Relaxed structures: Fdd2 Sr3P4(010) on Fddd BaAu2P4(111)

3 cells of Sr3P4(010) on 2 of BaAu2P4(111), with [10-3] along [1-10]; the film is strained by +2.1% and −2.8% in the plane and +0.4% along its normal. The learned potential PET-MAD placed the film on the substrate, for up to three pairs of terminations. DFT then relaxed up to 6 Å on each side of the interface, with the rest of the substrate held and the rest of the film rigid, and the same atoms of each slab alone.

The interface (40 Au, 20 Ba, 152 P and 54 Sr atoms), relaxed in r2SCAN+rVV10:
266
Lattice="11.027 0 0 1.9262 11.2427 0 0 0 64.8" pbc="T T F"
Au 0.475 2.021 6.524
Au 5.988 2.021 6.524
P 3.309 9.566 7.158
P 8.823 9.566 7.158
Ba 6.408 5.315 7.666
Ba 11.922 5.315 7.666
Au 6.781 8.837 7.877
Au 12.294 8.837 7.877
P 0.467 1.458 8.735
P 5.98 1.458 8.735
P 4.582 8.834 8.661
P 10.096 8.834 8.661
P 3.194 3.546 9.075
P 8.708 3.546 9.075
P 2.58 1.452 9.248
P 8.093 1.452 9.248
P 3.921 6.835 9.319
P 9.435 6.835 9.319
P 5.243 3.307 9.741
P 10.757 3.307 9.741
Au 1.791 6.881 10.328
Au 7.304 6.881 10.328
Ba 6.9 10.236 10.996
Ba 12.414 10.236 10.996
P 5.125 6.404 11.108
P 10.639 6.404 11.108
Au 2.292 0.895 11.528
Au 7.805 0.895 11.528
Au 5.155 2.462 11.931
Au 10.669 2.462 11.931
P 4.622 8.168 12.34
P 10.136 8.168 12.34
Ba 2.456 4.302 12.361
Ba 7.97 4.302 12.361
Au 2.456 7.777 13.196
Au 7.97 7.777 13.196
P 2.228 0.104 13.761
P 7.741 0.104 13.761
P 5.804 7.736 14.137
P 11.317 7.736 14.137
P 4.984 2.091 14.239
P 10.498 2.091 14.239
P 6.272 11.213 14.316
P 11.786 11.213 14.316
P 5.453 5.568 14.418
P 10.966 5.568 14.418
P 1.589 1.957 14.793
P 7.103 1.957 14.793
Au 3.287 5.527 15.359
Au 8.8 5.527 15.359
P 1.121 5.135 16.215
P 6.635 5.135 16.215
Ba 3.287 9.002 16.194
Ba 8.8 9.002 16.194
Au 6.044 10.841 16.637
Au 11.557 10.841 16.637
Au 1.361 1.234 17.03
Au 6.874 1.234 17.03
Ba 4.117 3.073 17.472
Ba 9.631 3.073 17.472
P 6.283 6.939 17.451
P 11.797 6.939 17.451
Au 4.117 6.548 18.308
Au 9.631 6.548 18.308
P 5.815 10.118 18.873
P 11.328 10.118 18.873
P 1.952 6.507 19.248
P 7.465 6.507 19.248
P 1.132 0.861 19.351
P 6.645 0.861 19.351
P 2.42 9.984 19.427
P 7.933 9.984 19.427
P 1.6 4.338 19.529
P 7.114 4.338 19.529
P 3.251 0.728 19.905
P 8.764 0.728 19.905
Au 4.948 4.298 20.47
Au 10.461 4.298 20.47
P 2.782 3.906 21.327
P 8.296 3.906 21.327
Ba 4.948 7.773 21.306
Ba 10.462 7.773 21.306
Au 2.191 9.612 21.748
Au 7.705 9.612 21.748
Au 3.022 0.004 22.141
Au 8.535 0.004 22.141
Ba 5.779 1.844 22.584
Ba 11.292 1.844 22.584
P 2.431 5.71 22.563
P 7.944 5.71 22.563
Au 5.779 5.318 23.419
Au 11.292 5.318 23.419
P 1.962 8.888 23.985
P 7.476 8.888 23.985
P 3.613 5.278 24.36
P 9.126 5.278 24.36
P 4.081 8.755 24.539
P 9.595 8.755 24.539
P 4.719 10.875 24.462
P 10.233 10.875 24.462
P 3.261 3.109 24.641
P 8.775 3.109 24.641
P 6.838 10.741 25.017
P 12.351 10.741 25.017
Au 1.096 3.069 25.582
Au 6.609 3.069 25.582
P 4.443 2.677 26.438
P 9.957 2.677 26.438
Ba 6.609 6.543 26.417
Ba 12.123 6.543 26.417
Au 3.973 8.311 26.881
Au 9.393 8.525 26.864
Au 6.729 9.972 27.318
Au 12.219 10.08 27.257
P 9.463 4.535 27.521
Ba 2.133 0.639 27.746
Ba 7.503 0.623 27.735
P 4.075 4.478 27.702
Au 7.292 3.972 28.418
Au 1.885 4.122 28.472
P 3.899 7.546 29.149
P 9.324 7.941 29.118
P 10.712 4.247 29.276
P 5.192 4.079 29.543
P 11.392 7.563 29.601
P 12.14 9.628 29.556
P 6.51 9.599 29.692
P 5.962 7.443 29.926
P 3.274 9.516 29.918
P 4.516 2.025 30.1
P 10.18 2.287 30.153
P 8.638 9.709 30.301
Au 7.904 2.262 30.879
Ba 8.491 5.525 30.863
Au 2.351 2.486 30.956
Ba 1.983 5.832 31.583
P 5.814 1.703 31.841
P 11.215 2.852 32.02
Au 3.247 9.631 32.197
Au 9.036 8.561 32.331
Sr 11.529 11.203 32.3
P 5.222 3.038 33.574
Sr 6.398 6.031 33.788
P 9.408 6.73 33.786
Sr 2.324 1.915 33.928
P 2.816 10.523 34.273
Sr 7.666 11.086 34.283
Sr 9.891 3.947 34.759
P 6.981 3.094 34.917
P 11.366 6.767 34.91
P 8.329 1.243 34.991
P 1.744 5.008 34.977
P 5.989 8.688 35.131
P 4.758 10.548 35.316
Sr 3.015 7.923 35.484
P 1.317 3.296 36.407
P 9.792 10.853 36.434
P 5.684 6.964 36.531
Sr 8.699 7.874 36.543
Sr 4.32 4.019 36.571
Sr 10.82 0.371 36.681
Sr 7.589 2.241 37.982
Sr 11.923 5.904 38.011
Sr 5.322 9.776 38.115
P 4.647 1.468 38.188
P 8.985 5.191 38.159
P 2.255 8.935 38.212
P 10.261 1.262 39.539
Sr 2.11 2.258 39.521
P 5.024 3.211 39.502
P 3.551 5.009 39.539
Sr 6.428 6.006 39.521
P 9.342 6.959 39.502
P 7.869 8.757 39.539
Sr 10.746 9.753 39.521
P 2.633 10.706 39.502
P 8.472 1.225 40.847
P 1.763 4.972 40.847
P 6.081 8.72 40.847
Sr 5.464 0.326 40.931
Sr 9.782 4.074 40.931
Sr 3.073 7.822 40.931
Sr 10.98 0.325 42.448
Sr 4.271 4.073 42.448
Sr 8.589 7.821 42.448
P 2.966 1.225 42.534
P 7.284 4.972 42.534
P 11.601 8.72 42.534
P 4.75 1.262 43.844
P 9.068 5.009 43.844
P 2.359 8.757 43.844
Sr 7.63 2.253 43.855
P 10.538 3.212 43.88
Sr 11.947 6 43.855
P 3.829 6.96 43.88
Sr 5.238 9.748 43.855
P 8.147 10.707 43.88
P 10.168 1.45 45.203
P 3.458 5.198 45.203
P 7.776 8.945 45.203
Sr 2.108 2.255 45.307
Sr 6.426 6.002 45.307
Sr 10.743 9.75 45.307
Sr 5.462 0.384 46.791
Sr 9.779 4.131 46.791
Sr 3.07 7.879 46.791
P 6.812 3.324 46.893
P 11.13 7.072 46.893
P 4.421 10.819 46.893
Sr 10.978 0.384 48.239
P 2.866 1.337 48.219
Sr 4.269 4.132 48.239
P 7.183 5.085 48.219
Sr 8.587 7.88 48.239
P 11.501 8.832 48.219
P 1.392 3.135 48.256
P 5.71 6.883 48.256
P 10.028 10.63 48.256
Sr 7.623 2.2 49.648
P 10.631 3.099 49.564
Sr 11.941 5.948 49.648
P 3.922 6.846 49.564
Sr 5.232 9.695 49.648
P 8.24 10.594 49.564
Sr 2.112 2.199 51.166
Sr 6.43 5.947 51.166
Sr 10.748 9.694 51.166
P 5.125 3.099 51.251
P 9.442 6.846 51.251
P 2.733 10.594 51.251
Sr 5.471 0.379 52.572
P 8.379 1.338 52.597
P 6.909 3.136 52.561
Sr 9.788 4.127 52.572
P 1.67 5.086 52.597
P 11.227 6.883 52.561
Sr 3.079 7.874 52.572
P 5.988 8.834 52.597
P 4.518 10.631 52.561
P 1.288 3.33 53.916
P 5.606 7.077 53.916
P 9.924 10.825 53.916
Sr 10.986 0.369 54.042
Sr 4.276 4.117 54.042
Sr 8.594 7.864 54.042
Sr 7.632 2.31 55.507
Sr 11.95 6.058 55.507
Sr 5.241 9.806 55.507
P 4.669 1.462 55.637
P 8.987 5.209 55.637
P 2.278 8.957 55.637
Sr 2.046 2.349 56.779
Sr 6.364 6.097 56.779
Sr 10.682 9.844 56.779
P 10.279 1.195 56.986
P 3.57 4.943 56.986
P 7.888 8.69 56.986
P 5.019 3.169 57.095
P 9.337 6.916 57.095
P 2.628 10.664 57.095
Sr 5.628 0.267 58.255
P 8.494 1.273 58.281
Sr 9.946 4.015 58.255
P 1.785 5.021 58.281
Sr 3.236 7.762 58.255
P 6.103 8.768 58.281

The strained slab of Fdd2 Sr3P4(010) alone (72 P and 54 Sr atoms), relaxed in r2SCAN+rVV10:
126
Lattice="11.027 0 0 1.9262 11.2427 0 0 0 38.4" pbc="T T F"
Sr 2.296 2.148 6.968
P 5.167 3.144 6.982
Sr 6.613 5.895 6.968
P 9.485 6.891 6.982
Sr 10.931 9.643 6.968
P 2.775 10.639 6.982
P 8.416 1.328 8.163
P 1.707 5.075 8.163
P 6.024 8.823 8.163
P 6.958 3.081 8.273
P 11.276 6.828 8.273
P 4.567 10.576 8.273
Sr 5.438 0.483 8.459
Sr 9.755 4.23 8.459
Sr 3.046 7.978 8.459
P 1.349 3.326 9.592
P 5.667 7.073 9.592
P 9.985 10.821 9.592
Sr 11.017 0.419 9.741
Sr 4.307 4.167 9.741
Sr 8.625 7.914 9.741
Sr 7.651 2.228 11.204
Sr 11.969 5.976 11.204
Sr 5.259 9.724 11.204
P 4.662 1.449 11.339
P 8.98 5.196 11.339
P 2.27 8.944 11.339
P 10.282 1.263 12.688
Sr 2.131 2.26 12.67
P 5.046 3.212 12.651
P 3.573 5.011 12.688
Sr 6.449 6.007 12.67
P 9.364 6.96 12.651
P 7.89 8.758 12.688
Sr 10.767 9.755 12.67
P 2.654 10.708 12.651
P 8.494 1.226 13.996
P 1.784 4.974 13.996
P 6.102 8.721 13.996
Sr 5.486 0.328 14.08
Sr 9.803 4.075 14.08
Sr 3.094 7.823 14.08
Sr 11.002 0.327 15.597
Sr 4.292 4.074 15.597
Sr 8.61 7.822 15.597
P 2.987 1.226 15.683
P 7.305 4.974 15.683
P 11.623 8.721 15.683
P 4.772 1.263 16.993
Sr 7.651 2.254 17.004
P 10.56 3.214 17.029
P 9.089 5.011 16.993
Sr 11.969 6.002 17.004
P 3.85 6.961 17.029
P 2.38 8.758 16.993
Sr 5.259 9.749 17.004
P 8.168 10.709 17.029
P 10.189 1.451 18.352
P 3.48 5.199 18.352
P 7.797 8.947 18.352
Sr 2.129 2.256 18.456
Sr 6.447 6.004 18.456
Sr 10.765 9.751 18.456
Sr 5.483 0.385 19.94
Sr 9.801 4.133 19.94
Sr 3.091 7.88 19.94
P 6.834 3.326 20.043
P 11.151 7.073 20.043
P 4.442 10.821 20.043
Sr 11 0.386 21.388
P 2.887 1.339 21.368
P 1.414 3.137 21.405
Sr 4.29 4.133 21.388
P 7.205 5.086 21.368
P 5.731 6.884 21.405
Sr 8.608 7.881 21.388
P 11.523 8.834 21.368
P 10.049 10.632 21.405
P 10.653 3.1 22.713
P 3.943 6.847 22.713
P 8.261 10.595 22.713
Sr 7.644 2.202 22.797
Sr 11.962 5.949 22.797
Sr 5.253 9.697 22.797
Sr 2.133 2.201 24.315
Sr 6.451 5.948 24.315
Sr 10.769 9.696 24.315
P 5.146 3.1 24.4
P 9.464 6.848 24.4
P 2.755 10.595 24.4
Sr 5.492 0.38 25.721
P 8.401 1.34 25.747
P 6.931 3.137 25.71
Sr 9.81 4.128 25.721
P 1.692 5.087 25.747
P 11.248 6.885 25.71
Sr 3.1 7.876 25.721
P 6.009 8.835 25.747
P 4.539 10.632 25.71
P 1.31 3.331 27.065
P 5.627 7.079 27.065
P 9.945 10.826 27.065
Sr 11.007 0.37 27.191
Sr 4.298 4.118 27.191
Sr 8.615 7.865 27.191
Sr 7.654 2.312 28.656
Sr 11.972 6.059 28.656
Sr 5.262 9.807 28.656
P 4.691 1.463 28.786
P 9.008 5.211 28.786
P 2.299 8.958 28.786
Sr 2.067 2.35 29.928
Sr 6.385 6.098 29.928
Sr 10.703 9.846 29.928
P 10.3 1.197 30.136
P 3.591 4.944 30.136
P 7.909 8.692 30.136
P 5.041 3.17 30.244
P 9.358 6.918 30.244
P 2.649 10.665 30.244
Sr 5.649 0.269 31.405
P 8.516 1.275 31.43
Sr 9.967 4.016 31.405
P 1.806 5.022 31.43
Sr 3.258 7.764 31.405
P 6.124 8.77 31.43

The interface (40 Au, 20 Ba, 152 P and 54 Sr atoms), relaxed in r2SCAN+rVV10:
266
Lattice="11.027 0 0 1.9262 11.2427 0 0 0 64.8" pbc="T T F"
Au 3.5 3.47 6.794
Au 9.014 3.47 6.794
P 3.28 9.191 6.973
P 8.794 9.191 6.973
Ba 6.294 5.091 7.632
Ba 11.807 5.091 7.632
Au 6.766 8.537 7.772
Au 12.28 8.537 7.772
P 0.468 1.194 8.319
P 5.982 1.194 8.319
P 4.553 8.512 8.482
P 10.066 8.512 8.482
P 2.473 1.011 9.131
P 7.986 1.011 9.131
P 3.22 3.056 9.107
P 8.734 3.056 9.107
P 3.869 6.628 9.377
P 9.382 6.628 9.377
P 5.318 2.824 9.63
P 10.831 2.824 9.63
Au 1.726 6.766 10.314
Au 7.24 6.766 10.314
Ba 6.921 10.262 10.719
Ba 12.435 10.262 10.719
P 5.085 6.342 11.165
P 10.599 6.342 11.165
Au 2.302 0.798 11.504
Au 7.816 0.798 11.504
Au 5.156 2.35 11.917
Au 10.67 2.35 11.917
P 4.622 8.168 12.342
P 10.136 8.168 12.342
Ba 2.456 4.302 12.363
Ba 7.97 4.302 12.363
Au 2.456 7.777 13.199
Au 7.97 7.777 13.199
P 2.228 0.104 13.764
P 7.741 0.104 13.764
P 5.804 7.736 14.139
P 11.317 7.736 14.139
P 4.984 2.091 14.242
P 10.498 2.091 14.242
P 6.272 11.213 14.318
P 11.786 11.213 14.318
P 5.453 5.568 14.421
P 10.966 5.568 14.421
P 1.589 1.957 14.796
P 7.103 1.957 14.796
Au 3.287 5.527 15.361
Au 8.8 5.527 15.361
P 1.121 5.135 16.218
P 6.635 5.135 16.218
Ba 3.287 9.002 16.197
Ba 8.8 9.002 16.197
Au 6.044 10.841 16.639
Au 11.557 10.841 16.639
Au 1.361 1.234 17.032
Au 6.874 1.234 17.032
Ba 4.117 3.073 17.475
Ba 9.631 3.073 17.475
P 6.283 6.939 17.454
P 11.797 6.939 17.454
Au 4.117 6.548 18.31
Au 9.631 6.548 18.31
P 5.815 10.118 18.875
P 11.328 10.118 18.875
P 1.952 6.507 19.251
P 7.465 6.507 19.251
P 1.132 0.861 19.353
P 6.645 0.861 19.353
P 2.42 9.984 19.43
P 7.933 9.984 19.43
P 1.6 4.338 19.532
P 7.114 4.338 19.532
P 3.251 0.728 19.907
P 8.764 0.728 19.907
Au 4.948 4.298 20.473
Au 10.461 4.298 20.473
P 2.782 3.906 21.329
P 8.296 3.906 21.329
Ba 4.948 7.773 21.308
Ba 10.462 7.773 21.308
Au 2.191 9.612 21.751
Au 7.705 9.612 21.751
Au 3.022 0.004 22.144
Au 8.535 0.004 22.144
Ba 5.779 1.844 22.586
Ba 11.292 1.844 22.586
P 2.431 5.71 22.566
P 7.944 5.71 22.566
Au 5.779 5.318 23.422
Au 11.292 5.318 23.422
P 1.962 8.888 23.987
P 7.476 8.888 23.987
P 3.613 5.278 24.363
P 9.126 5.278 24.363
P 4.081 8.755 24.541
P 9.595 8.755 24.541
P 4.719 10.875 24.465
P 10.233 10.875 24.465
P 3.261 3.109 24.644
P 8.775 3.109 24.644
P 6.838 10.741 25.019
P 12.351 10.741 25.019
Au 1.096 3.069 25.584
Au 6.609 3.069 25.584
P 4.443 2.677 26.441
P 9.957 2.677 26.441
Ba 6.609 6.543 26.42
Ba 12.123 6.543 26.42
Au 3.797 8.361 26.819
Au 9.258 8.462 26.848
Au 12.008 10.034 27.24
Au 6.494 9.949 27.254
P 4.159 4.456 27.73
P 9.592 4.492 27.67
Ba 7.323 0.575 27.781
Ba 1.857 0.614 27.874
Au 1.916 4.078 28.375
Au 7.485 4.099 28.608
P 3.254 7.682 28.984
P 8.884 7.724 29.053
P 10.818 4.097 29.446
P 11.042 7.562 29.447
P 5.342 3.982 29.55
P 11.572 9.698 29.542
P 6.158 9.616 29.6
P 5.235 7.584 29.882
P 5.073 1.81 29.973
P 10.683 1.951 30.013
P 2.66 9.537 30.041
P 8.204 9.401 30.337
Au 8.498 1.773 30.812
Au 2.985 1.76 31.002
Ba 2.742 5.038 31.155
Ba 7.523 6.199 31.442
Au 10.89 6.88 31.662
P 6.369 1.524 31.752
P 0.869 2.22 31.842
Au 4.285 8.561 31.869
Sr 6.742 10.411 32.87
P 6.271 3.112 33.271
Sr 9.518 3.188 33.33
P 10.639 6.08 33.824
P 3.97 9.88 33.825
Sr 2.379 7.317 33.864
Sr 1.692 1.444 34.65
P 4.525 2.684 34.627
P 3.014 4.367 34.73
P 7.337 8.001 34.77
P 9.684 0.481 34.853
P 8.716 6.197 34.857
Sr 10.266 8.93 34.891
P 2.087 10.029 34.945
Sr 5.976 5.244 35.227
P 7.704 9.838 36.024
Sr 7.097 1.486 36.188
P 10.129 2.242 36.157
P 3.354 5.97 36.319
Sr 11.439 5.065 36.428
Sr 4.823 8.979 36.433
Sr 3.784 3.289 37.78
Sr 8.144 7.166 37.789
Sr 12.437 10.869 37.792
P 2.471 0.409 37.938
P 6.793 4.126 37.922
P 11.097 7.878 37.895
P 6.41 2.377 39.243
P 10.728 6.124 39.243
P 4.018 9.872 39.243
P 7.883 0.579 39.281
Sr 9.324 3.33 39.263
P 1.174 4.326 39.281
Sr 2.615 7.077 39.263
P 5.492 8.074 39.281
Sr 6.933 10.825 39.263
P 9.671 0.616 40.588
P 2.962 4.363 40.588
P 7.28 8.111 40.588
Sr 1.653 1.514 40.672
Sr 5.97 5.261 40.672
Sr 10.288 9.009 40.672
Sr 7.164 1.515 42.19
Sr 11.481 5.263 42.19
Sr 4.772 9.01 42.19
P 4.151 0.616 42.275
P 8.469 4.363 42.275
P 1.759 8.111 42.275
P 2.366 0.579 43.586
P 0.896 2.376 43.622
Sr 3.805 3.335 43.596
P 6.684 4.326 43.586
P 5.214 6.123 43.622
Sr 8.123 7.083 43.596
P 11.002 8.074 43.586
P 9.532 9.871 43.622
Sr 12.44 10.83 43.596
P 7.976 0.39 44.944
P 1.267 4.138 44.944
P 5.585 7.886 44.944
Sr 9.327 3.333 45.049
Sr 2.617 7.081 45.049
Sr 6.935 10.828 45.049
Sr 1.655 1.457 46.533
Sr 5.973 5.204 46.533
Sr 10.291 8.952 46.533
P 4.622 2.264 46.635
P 8.94 6.011 46.635
P 2.231 9.759 46.635
P 4.251 0.503 47.961
Sr 7.166 1.456 47.98
P 10.042 2.453 47.998
P 8.569 4.251 47.961
Sr 11.483 5.204 47.98
P 3.333 6.2 47.998
P 1.86 7.998 47.961
Sr 4.774 8.951 47.98
P 7.651 9.948 47.998
P 0.803 2.489 49.306
P 5.121 6.237 49.306
P 9.439 9.985 49.306
Sr 3.811 3.388 49.389
Sr 8.129 7.135 49.389
Sr 12.447 10.883 49.389
Sr 9.323 3.389 50.907
Sr 2.613 7.136 50.907
Sr 6.931 10.884 50.907
P 6.31 2.489 50.993
P 10.628 6.237 50.993
P 3.918 9.984 50.993
P 9.764 0.502 52.339
Sr 1.646 1.461 52.314
P 4.525 2.452 52.303
P 3.055 4.25 52.339
Sr 5.964 5.209 52.314
P 8.843 6.2 52.303
P 7.373 7.997 52.339
Sr 10.282 8.956 52.314
P 2.134 9.947 52.303
P 10.146 2.258 53.658
P 3.437 6.006 53.658
P 7.755 9.753 53.658
Sr 7.158 1.471 53.784
Sr 11.476 5.219 53.784
Sr 4.767 8.966 53.784
Sr 3.802 3.277 55.248
Sr 8.12 7.025 55.248
Sr 12.438 10.773 55.248
P 2.448 0.379 55.378
P 6.765 4.126 55.378
P 11.083 7.874 55.378
Sr 9.388 3.239 56.521
Sr 2.679 6.986 56.521
Sr 6.997 10.734 56.521
P 7.865 0.645 56.728
P 1.155 4.393 56.728
P 5.473 8.14 56.728
P 6.415 2.419 56.837
P 10.733 6.167 56.837
P 4.024 9.914 56.837
P 9.65 0.567 58.023
Sr 1.489 1.573 57.997
P 2.94 4.315 58.023
Sr 5.807 5.321 57.997
P 7.258 8.062 58.023
Sr 10.124 9.068 57.997

The interface (40 Au, 20 Ba, 152 P and 54 Sr atoms), relaxed in r2SCAN+rVV10:
266
Lattice="11.027 0 0 1.9262 11.2427 0 0 0 64.8" pbc="T T F"
Ba 3.819 0.257 6.564
Ba 9.332 0.257 6.564
Au 3.313 3.715 6.936
Au 8.826 3.715 6.936
P 3.291 9.38 6.899
P 8.804 9.38 6.899
Au 6.753 8.671 7.728
Au 12.266 8.671 7.728
P 0.64 1.189 8.449
P 6.153 1.189 8.449
P 4.542 8.723 8.511
P 10.055 8.723 8.511
P 2.655 1.099 9.225
P 8.168 1.099 9.225
P 3.421 3.193 9.154
P 8.935 3.193 9.154
P 3.82 6.772 9.216
P 9.334 6.772 9.216
P 5.539 2.981 9.577
P 11.053 2.981 9.577
Au 1.653 6.793 10.075
Au 7.166 6.793 10.075
Ba 7.093 10.14 10.864
Ba 12.607 10.14 10.864
P 5.033 6.391 10.993
P 10.546 6.391 10.993
Au 2.43 0.801 11.511
Au 7.944 0.801 11.511
Au 5.19 2.382 11.841
Au 10.703 2.382 11.841
Ba 2.456 4.302 12.306
Ba 7.97 4.302 12.306
P 4.622 8.168 12.286
P 10.136 8.168 12.286
Au 2.456 7.777 13.142
Au 7.97 7.777 13.142
P 2.228 0.104 13.707
P 7.741 0.104 13.707
P 5.804 7.736 14.083
P 11.317 7.736 14.083
P 4.984 2.091 14.185
P 10.498 2.091 14.185
P 6.272 11.213 14.262
P 11.786 11.213 14.262
P 5.453 5.568 14.364
P 10.966 5.568 14.364
P 1.589 1.957 14.739
P 7.103 1.957 14.739
Au 3.287 5.527 15.305
Au 8.8 5.527 15.305
Ba 3.287 9.002 16.14
Ba 8.8 9.002 16.14
P 1.121 5.135 16.161
P 6.635 5.135 16.161
Au 6.044 10.841 16.583
Au 11.557 10.841 16.583
Au 1.361 1.234 16.976
Au 6.874 1.234 16.976
Ba 4.117 3.073 17.418
Ba 9.631 3.073 17.418
P 6.283 6.939 17.397
P 11.797 6.939 17.397
Au 4.117 6.548 18.254
Au 9.631 6.548 18.254
P 5.815 10.118 18.819
P 11.328 10.118 18.819
P 1.952 6.507 19.194
P 7.465 6.507 19.194
P 1.132 0.861 19.297
P 6.645 0.861 19.297
P 2.42 9.984 19.373
P 7.933 9.984 19.373
P 1.6 4.338 19.476
P 7.114 4.338 19.476
P 3.251 0.728 19.851
P 8.764 0.728 19.851
Au 4.948 4.298 20.416
Au 10.461 4.298 20.416
P 2.782 3.906 21.273
P 8.296 3.906 21.273
Ba 4.948 7.773 21.252
Ba 10.462 7.773 21.252
Au 2.191 9.612 21.694
Au 7.705 9.612 21.694
Au 3.022 0.004 22.087
Au 8.535 0.004 22.087
Ba 5.779 1.844 22.53
Ba 11.292 1.844 22.53
P 2.431 5.71 22.509
P 7.944 5.71 22.509
Au 5.779 5.318 23.365
Au 11.292 5.318 23.365
P 1.962 8.888 23.931
P 7.476 8.888 23.931
P 3.613 5.278 24.306
P 9.126 5.278 24.306
P 4.719 10.875 24.408
P 10.233 10.875 24.408
P 4.081 8.755 24.485
P 9.595 8.755 24.485
P 3.261 3.109 24.587
P 8.775 3.109 24.587
P 6.838 10.741 24.963
P 12.351 10.741 24.963
Au 1.096 3.069 25.528
Au 6.609 3.069 25.528
P 4.443 2.677 26.384
P 9.957 2.677 26.384
Ba 6.609 6.543 26.363
Ba 12.123 6.543 26.363
Au 3.951 8.34 26.799
Au 9.453 8.492 26.869
Au 12.312 9.867 27.114
Au 6.835 10.175 27.239
P 3.767 4.526 27.433
P 9.464 4.401 27.728
Ba 1.989 0.648 27.797
Ba 7.801 0.66 27.775
Au 1.735 4.009 28.516
Au 7.26 4.241 28.561
P 4.087 7.673 29.05
P 5.038 4.891 29.12
P 9.293 7.856 29.154
P 12.264 9.31 29.349
P 10.641 4.006 29.535
P 11.362 7.309 29.646
P 6.201 7.703 29.606
P 6.718 9.891 29.575
P 9.991 1.928 29.988
P 3.197 9.205 30.28
P 8.783 9.7 30.32
Au 2.473 2.512 30.942
P 0.679 0.947 30.989
P 4.334 4.055 30.985
Au 8.032 2.812 31.123
Ba 5.23 1.019 31.792
Au 11.46 6.285 31.802
Au 5.487 7.822 31.846
P 6.208 4.053 32.088
Ba 11.523 9.815 32.135
Sr 10.41 2.058 33.461
Sr 3.751 5.511 33.513
Sr 7.961 8.902 33.566
P 11.743 4.832 33.684
P 7.537 0.572 33.824
P 5.097 8.342 34.061
Sr 7.131 3.47 34.907
P 4.195 2.454 35.035
P 9.973 4.668 35.04
P 1.782 10.223 35.023
P 5.695 0.669 35.077
P 8.495 6.335 35.105
P 3.17 8.384 35.068
Sr 4.751 10.997 35.295
Sr 11.487 7.245 35.389
P 4.578 4.292 36.267
P 0.209 0.739 36.353
P 8.842 8.12 36.446
Sr 1.618 3.587 36.478
Sr 5.914 7.169 36.624
Sr 10.236 11.027 36.57
Sr 4.981 1.712 37.986
Sr 9.265 5.404 38.023
Sr 2.574 9.258 38.01
P 7.934 2.489 38.13
P 1.26 6.233 38.15
P 5.552 9.979 38.144
P 7.572 0.726 39.459
Sr 10.486 1.679 39.478
P 2.336 2.675 39.496
P 0.863 4.473 39.459
Sr 3.777 5.426 39.478
P 6.654 6.423 39.496
P 5.181 8.221 39.459
Sr 8.095 9.174 39.478
P 10.972 10.171 39.496
P 4.124 2.712 40.804
P 8.442 6.46 40.804
P 12.76 10.207 40.804
Sr 7.132 3.611 40.888
Sr 11.45 7.358 40.888
Sr 4.741 11.106 40.888
Sr 1.617 3.612 42.405
Sr 5.934 7.359 42.405
Sr 10.252 11.107 42.405
P 9.631 2.712 42.491
P 2.922 6.46 42.491
P 7.239 10.207 42.491
P 2.059 0.725 43.837
Sr 4.967 1.684 43.812
P 7.846 2.675 43.801
P 6.376 4.472 43.837
Sr 9.285 5.432 43.812
P 1.137 6.423 43.801
P 10.694 8.22 43.837
Sr 2.576 9.179 43.812
P 5.455 10.17 43.801
P 2.429 2.487 45.16
P 6.747 6.235 45.16
P 11.065 9.982 45.16
Sr 10.489 1.682 45.264
Sr 3.779 5.43 45.264
Sr 8.097 9.177 45.264
Sr 7.135 3.553 46.748
Sr 11.453 7.301 46.748
Sr 4.744 11.049 46.748
P 5.785 0.613 46.85
P 10.102 4.36 46.85
P 3.393 8.108 46.85
P 0.177 0.802 48.213
P 9.731 2.6 48.176
Sr 1.618 3.553 48.196
P 4.495 4.549 48.213
P 3.022 6.347 48.176
Sr 5.936 7.3 48.196
P 8.813 8.297 48.213
P 7.34 10.095 48.176
Sr 10.254 11.048 48.196
P 1.965 0.839 49.521
P 6.283 4.586 49.521
P 10.601 8.334 49.521
Sr 4.973 1.737 49.605
Sr 9.291 5.484 49.605
Sr 2.582 9.232 49.605
Sr 10.485 1.738 51.123
Sr 3.775 5.485 51.123
Sr 8.093 9.233 51.123
P 7.472 0.838 51.208
P 11.79 4.586 51.208
P 5.08 8.334 51.208
P 5.688 0.801 52.518
Sr 7.126 3.558 52.529
P 10.005 4.549 52.518
Sr 11.444 7.306 52.529
P 3.296 8.296 52.518
Sr 4.734 11.053 52.529
P 4.217 2.599 52.555
P 8.535 6.346 52.555
P 1.826 10.094 52.555
P 0.281 0.607 53.873
P 4.599 4.355 53.873
P 8.917 8.102 53.873
Sr 1.611 3.568 53.999
Sr 5.929 7.316 53.999
Sr 10.247 11.063 53.999
Sr 4.964 1.627 55.464
Sr 9.282 5.374 55.464
Sr 2.573 9.122 55.464
P 7.927 2.475 55.594
P 1.218 6.223 55.594
P 5.536 9.97 55.594
Sr 10.551 1.588 56.736
Sr 3.841 5.335 56.736
Sr 8.159 9.083 56.736
P 2.318 2.742 56.944
P 6.635 6.489 56.944
P 10.953 10.237 56.944
P 7.577 0.768 57.052
P 0.868 4.516 57.052
P 5.186 8.263 57.052
P 4.103 2.664 58.238
Sr 6.969 3.67 58.212
P 8.42 6.411 58.238
Sr 11.286 7.418 58.212
P 12.738 10.159 58.238
Sr 4.577 11.165 58.212
